Relaxed structures: amorphous Co72Fe18B10

A learned potential made each cell by melting and quenching, and DFT then relaxed it at 0 K.

A cell of the glass, with its volume free (10 B, 72 Co and 18 Fe atoms), relaxed in r2SCAN:
100
Lattice="10.1991 0 0 0 10.1991 0 0 0 10.1991" pbc="T T T"
Co 7.799 4.109 0.027
Co 2.548 0.822 0.053
Co 8.708 1.894 0.12
Co 0.259 4.098 0.123
Co 0.476 7.378 0.217
B 8.28 10.176 0.426
Co 6.395 1.896 0.585
B 2.831 6.752 0.605
Fe 4.661 10.012 0.599
B 4.304 1.843 0.812
Co 6.692 9.015 0.801
Co 0.099 9.995 0.796
Co 2.579 3.028 0.933
Co 2.4 8.775 0.884
Fe 4.92 7.478 1.072
Fe 8.987 5.929 1.229
Fe 0.408 2.149 1.547
Fe 6.238 5.125 1.458
Co 8.767 8.284 1.521
Co 1.398 5.576 1.694
B 7.036 7.057 1.713
Fe 3.796 5.085 1.835
Co 8.356 0.772 2.317
Co 7.637 3.116 2.314
Fe 3.105 1.083 2.438
Co 4.946 2.945 2.381
Fe 5.943 0.756 2.529
Co 0.747 8.059 2.542
Co 9.717 4.114 2.631
Co 3.064 7.285 2.603
Co 4.474 9.148 2.899
Co 0.779 0.402 2.973
Co 1.853 3.52 3.07
Co 6.888 8.546 3.116
Co 8.074 6.333 3.427
Fe 5.412 6.71 3.511
Co 9.204 9.262 3.66
Co 6.111 4.464 3.789
Fe 0.282 6.029 3.788
Fe 9.626 2.108 4.059
Co 2.767 5.443 4.083
Co 2.354 9.464 4.138
B 1.899 7.397 4.199
Co 6.762 2.112 4.341
Co 4.083 3.385 4.449
Fe 4.402 0.905 4.514
Co 2.127 1.956 4.743
Co 8.382 4.205 4.679
Co 6.281 9.846 4.841
Co 3.757 7.767 4.932
Co 0.651 4.1 5.102
Co 0.331 8.071 5.143
Co 8.098 8.056 5.253
Co 8.347 0.487 5.366
Co 6.961 5.924 5.484
Fe 0.636 0.368 5.571
Co 4.483 5.533 5.748
B 2.862 0.325 5.821
Co 9.381 6.028 5.986
Co 5.827 7.856 5.996
Co 6.054 3.68 6.092
Fe 1.861 6.347 6.137
Co 8.276 2.606 6.343
Co 2.708 3.971 6.285
Co 4.002 2.079 6.542
Co 6.222 1.351 6.682
B 9.585 4.125 6.664
Co 2.017 8.792 6.705
Co 4.533 9.773 6.783
Co 0.726 2.459 6.886
Co 9.501 9.21 6.962
Co 7.159 9.465 7.112
Co 3.906 7.394 7.287
Co 7.746 4.804 7.481
Co 7.88 7.246 7.492
B 0.45 0.518 7.649
Fe 5.817 6.098 7.628
B 3.159 5.478 7.747
Co 0.209 7.3 7.725
Co 2.433 0.739 7.756
Co 0.985 4.847 7.822
Co 4.598 4.025 7.916
Co 8.722 1.016 7.97
Co 6.774 2.781 8.495
Co 9.27 3.307 8.488
Co 2.563 2.973 8.573
Co 5.787 8.37 8.744
Fe 4.611 1.43 8.849
Co 2.198 7.065 8.832
Fe 3.494 9.064 8.916
Co 9.241 5.816 9.033
Co 1.004 9.283 8.969
Co 6.807 0.331 9.117
B 6.188 4.829 9.24
Co 0.645 1.713 9.28
Fe 8.75 8.579 9.251
Co 4.471 6.075 9.536
Co 2.448 4.945 9.809
Co 7.074 6.659 9.875
Co 4.86 3.621 10.181

A cell of the glass, with its volume free (10 B, 72 Co and 18 Fe atoms), relaxed in r2SCAN:
100
Lattice="10.1864 0 0 0 10.1864 0 0 0 10.1864" pbc="T T T"
Co 4.711 9.171 0.044
Co 0.18 2.716 0.056
Fe 3.339 2.95 0.118
Fe 6.576 7.793 0.142
Co 8.561 9.212 0.1
Co 6.429 0.453 0.604
Co 5.696 2.784 0.568
Co 4.366 6.863 0.595
B 1.634 4.166 0.664
Co 0.142 7.569 0.673
Fe 6.653 5.279 0.848
Fe 2.581 8.636 0.92
Co 1.956 6.234 1.072
Co 3.93 0.8 1.237
Co 8.075 3.394 1.249
Fe 0.793 0.063 1.359
Co 9.91 5.132 1.402
Co 8.789 0.967 1.568
Fe 4.112 4.821 1.675
Co 8.174 7.007 1.73
Co 1.92 2.203 1.783
B 6.995 1.878 1.941
Co 6.76 8.995 2.234
Fe 10.122 2.991 2.43
Co 4.393 8.763 2.511
Co 9.27 8.881 2.483
Co 3.949 2.729 2.71
Co 1.889 4.556 2.716
Co 5.836 6.536 2.667
Co 6.094 3.743 2.823
Co 5.553 1.057 3.005
Co 1.379 8.572 3.053
Fe 2.715 0.379 3.166
Fe 8.028 5.041 3.158
Co 2.931 6.797 3.163
Fe 10.055 6.709 3.448
Co 0.18 0.904 3.493
Co 8.165 2.396 3.572
Co 7.984 0.097 3.806
Fe 4.149 4.966 4.112
Co 2.195 2.706 4.23
Co 10.044 4.441 4.184
Co 7.636 7.597 4.188
Co 5.777 9.448 4.492
B 6.875 3.457 4.648
Fe 4.903 7.337 4.649
Co 3.061 8.842 4.782
Co 9.862 9.135 4.772
Co 4.96 3.002 4.875
Co 1.911 5.016 4.971
Co 6.494 5.407 4.963
Co 3.936 0.986 5.135
B 8.577 5.849 5.131
Co 6.707 1.452 5.268
B 3.138 6.509 5.3
Co 1.518 0.772 5.45
Co 1.211 7.267 5.441
Co 9.304 1.137 5.718
Co 8.514 3.623 5.76
Fe 0.794 3.086 6.138
Co 7.603 9.528 6.12
Co 9.042 7.585 6.215
Co 3.306 3.582 6.376
Co 6.37 7.426 6.417
Co 10.148 5.405 6.521
B 2.954 9.868 6.5
Co 6.315 3.78 6.746
Co 4.611 5.635 6.671
Fe 5.026 9.546 6.713
Fe 3.234 7.742 6.906
Fe 0.954 9.188 6.901
Co 5.215 1.679 7.027
Co 7.873 5.576 7.182
Co 7.72 1.784 7.348
Co 2.154 5.611 7.267
Co 2.784 1.495 7.428
Fe 0.307 1.463 7.922
Co 9.427 3.635 8.004
Co 8.998 9.833 7.995
Co 10.073 7.303 8.241
Co 7.661 7.9 8.244
Co 1.836 3.407 8.447
Co 4.675 3.545 8.399
Co 4.947 7.788 8.418
Co 3.036 9.478 8.513
Co 6.573 10.013 8.499
Co 5.962 5.827 8.633
B 6.216 2.037 8.805
Co 7.169 3.882 9.025
Co 2.21 7.306 9.069
Co 4.478 1.104 9.163
Co 0.604 5.276 9.28
Co 0.795 9.254 9.301
Co 3.129 5.206 9.417
Fe 8.186 1.784 9.604
Co 8.426 6.14 9.621
Co 2.022 1.043 9.724
B 9.904 0.674 9.845
B 9.018 4.197 9.885
B 4.99 4.633 9.999

A cell of the glass, with its volume free (10 B, 72 Co and 18 Fe atoms), relaxed in r2SCAN:
100
Lattice="10.1927 0 0 0 10.1927 0 0 0 10.1927" pbc="T T T"
Co 8.313 9.575 0.098
Co 3.424 9.93 0.124
Co 9.167 5.323 0.236
Co 8.932 2.816 0.474
Co 5.969 5.594 0.541
B 9.658 0.897 0.584
Co 6.702 2.082 0.606
Fe 1.711 6.104 0.661
Co 4.09 7.666 0.737
Co 5.946 9.699 0.77
Co 0.983 3.461 0.982
B 7.427 4.189 0.969
Co 4.424 1.611 1.243
Co 1.75 8.694 1.17
Fe 1.804 1.114 1.373
Co 3.242 3.682 1.373
Co 9.985 9.578 1.948
Co 7.794 0.615 2.068
Co 5.58 3.826 2.073
Co 8.058 8.183 2.103
Co 4.083 5.802 2.195
Fe 10.167 6.851 2.2
Co 5.848 7.469 2.168
Fe 9.588 4.375 2.422
Co 7.602 5.764 2.412
Co 3.987 9.576 2.383
Fe 9.814 1.727 2.589
Co 7.678 3.063 2.678
Co 1.865 5.133 2.78
Co 2.559 7.503 2.774
Co 5.728 1.585 3.141
Co 3.248 1.587 3.413
Co 1.399 2.928 3.442
Co 6.249 9.516 3.38
Co 1.688 10.047 3.456
B 0.472 8.376 3.576
Fe 3.861 3.824 3.758
Co 5.644 5.534 3.97
B 1.134 6.735 4.006
Co 4.564 7.87 4.124
Fe 8.468 9.543 4.144
Co 6.972 7.339 4.285
Fe 9.186 6.933 4.392
Co 8.274 1.943 4.544
Co 8.167 4.575 4.525
Co 0.324 4.948 4.512
Co 3.146 6.096 4.714
Co 4.295 10.124 4.705
Co 0.155 1.013 4.848
Co 6.103 3.34 4.787
Co 2.185 8.287 4.933
B 1.843 2.189 5.271
Co 6.276 1.133 5.406
Co 10.184 8.978 5.611
Co 3.881 2.262 5.734
Co 2.256 4.16 5.67
Co 2.299 0.312 5.902
Co 10.169 3.094 5.88
Co 4.581 4.672 6.025
Fe 6.223 9.003 5.955
Fe 0.908 6.591 6.124
Fe 5.248 6.86 6.211
Co 8.336 0.177 6.431
Co 6.913 5.13 6.442
Co 8.111 7.634 6.409
Co 9.216 5.214 6.609
Co 3.659 8.483 6.648
Fe 7.976 2.843 6.751
Co 4.752 0.347 7.032
B 1.002 4.588 7.19
Co 0.28 0.654 7.298
Co 5.643 2.845 7.302
Co 1.831 2.505 7.367
Co 1.374 8.528 7.386
B 6.745 1.044 7.473
Fe 2.964 6.235 7.457
B 3.821 1.973 7.833
B 6.531 7.475 7.834
Co 3.588 3.995 7.954
Co 9.318 8.782 8.052
Fe 2.633 0.207 8.249
Co 5.559 5.652 8.328
Co 6.969 9.411 8.307
Co 0.471 6.231 8.443
Co 8.212 6.364 8.422
Co 9.703 3.742 8.453
Fe 4.798 8.507 8.712
Co 8.568 1.187 8.758
B 6.813 2.228 8.796
Fe 7.412 4.155 8.994
Co 5.164 1.042 9.181
Co 1.691 4.347 9.199
Co 2.435 7.856 9.229
Co 0.643 1.919 9.363
Co 2.947 2.218 9.649
Co 0.654 9.812 9.622
Co 5.074 3.489 9.753
Co 3.749 5.605 9.813
Fe 6.955 7.592 10.041
Fe 9.816 7.681 10.158

A cell of the glass, with its volume free (10 B, 72 Co and 18 Fe atoms), relaxed in r2SCAN:
100
Lattice="10.2109 0 0 0 10.2109 0 0 0 10.2109" pbc="T T T"
Co 4.382 5.625 0.062
Co 9.047 7.258 0.051
Co 5.08 2.272 0.24
B 3.527 3.648 0.172
Co 1.5 7.449 0.282
Co 4.424 0.029 0.558
Fe 8.141 9.605 0.661
Fe 8.316 4.886 0.809
Fe 0.565 3.486 1.024
Co 2.282 5.176 0.958
Co 5.855 8.515 1.074
Fe 8.845 1.941 1.235
Co 2.605 2.01 1.156
Co 0.348 0.276 1.303
Fe 3.613 7.7 1.362
Co 6.06 5.718 1.637
Co 6.589 0.809 1.799
Co 10.151 8.35 1.84
Co 6.895 3.317 2.02
Co 10.003 5.874 2.048
Co 7.853 7.521 2.022
B 4.591 1.543 2.056
Co 4.28 3.633 2.067
Fe 2.529 9.895 2.191
Co 3.782 5.759 2.824
Co 1.596 7.009 2.789
B 6.81 9.115 2.754
Co 9.303 3.705 2.881
Co 0.649 1.738 2.984
Co 1.589 4.354 3.109
Fe 4.798 9.871 3.079
Co 5.517 7.386 3.167
Fe 8.787 9.601 3.316
Fe 7.849 5.709 3.379
Co 3.208 1.659 3.526
Co 8.258 1.665 3.622
Co 5.697 4.753 3.826
Fe 5.639 2.24 3.851
Fe 3.338 8.003 3.917
Co 1.034 9.417 3.904
B 1.763 2.782 4.286
Fe 9.586 7.4 4.338
Co 6.701 0.133 4.413
B 3.096 10.091 4.358
Co 3.574 3.835 4.498
B 9.974 0.6 4.559
Co 7.623 3.739 4.616
Co 7.142 7.95 4.625
Co 9.924 5.105 4.699
Co 2.463 5.908 4.768
B 1.423 7.751 4.823
Co 9.88 2.592 5.041
Co 4.899 6.295 5.322
Co 4.909 8.771 5.405
Fe 1.622 1.093 5.469
Co 4.509 0.957 5.627
Fe 1.456 3.896 5.939
Co 7.021 1.986 5.989
Fe 7.17 5.715 5.978
Co 2.562 9.094 6.018
Co 5.286 3.652 6.09
Co 8.928 0.573 6.308
Co 0.219 9.037 6.329
B 9.399 6.068 6.469
Co 1.272 6.719 6.479
Co 8.421 7.806 6.474
Co 8.849 3.993 6.623
Co 6.522 9.854 6.644
Co 3.104 2.379 6.899
Co 3.303 4.958 6.85
Co 3.744 7.314 7.032
Co 0.312 2.359 7.399
Co 6.139 7.761 7.403
B 8.382 2.279 7.642
Co 0.415 4.941 7.712
Co 1.54 0.38 7.783
Co 6.853 3.717 7.81
Co 4.081 9.797 7.823
B 7.402 0.839 7.874
Co 5.437 1.646 7.872
Co 5.387 5.692 7.948
Co 10.053 7.291 8.188
Co 1.999 8.322 8.217
Fe 8.174 5.732 8.394
Co 4.383 3.694 8.547
Co 8.189 8.876 8.473
Co 2.467 6.041 8.79
Co 9.171 0.828 8.883
Fe 1.92 3.602 8.951
Co 3.299 1.544 9.071
Co 9.25 3.424 9.185
Co 6.214 9.831 9.249
Co 4.373 7.936 9.29
Co 0.12 9.194 9.534
Co 0.897 1.617 9.733
Fe 7.212 1.96 9.698
Co 6.677 6.975 9.794
Co 6.358 4.331 9.926
Co 0.286 5.473 9.892
Co 2.376 9.743 10.023
